Relaxed crystal structures

Sm2CrN3 (Immm), relaxed in r2SCAN:
{"group": "Immm", "cell": {"a": 3.724, "b": 3.474, "c": 12.856}, "sites": [["Sm", "4i", 0, 0, 0.3474], ["Cr", "2a", 0, 0, 0], ["N", "2b", 0.5, 0, 0], ["N", "4i", 0, 0, 0.1622]]}
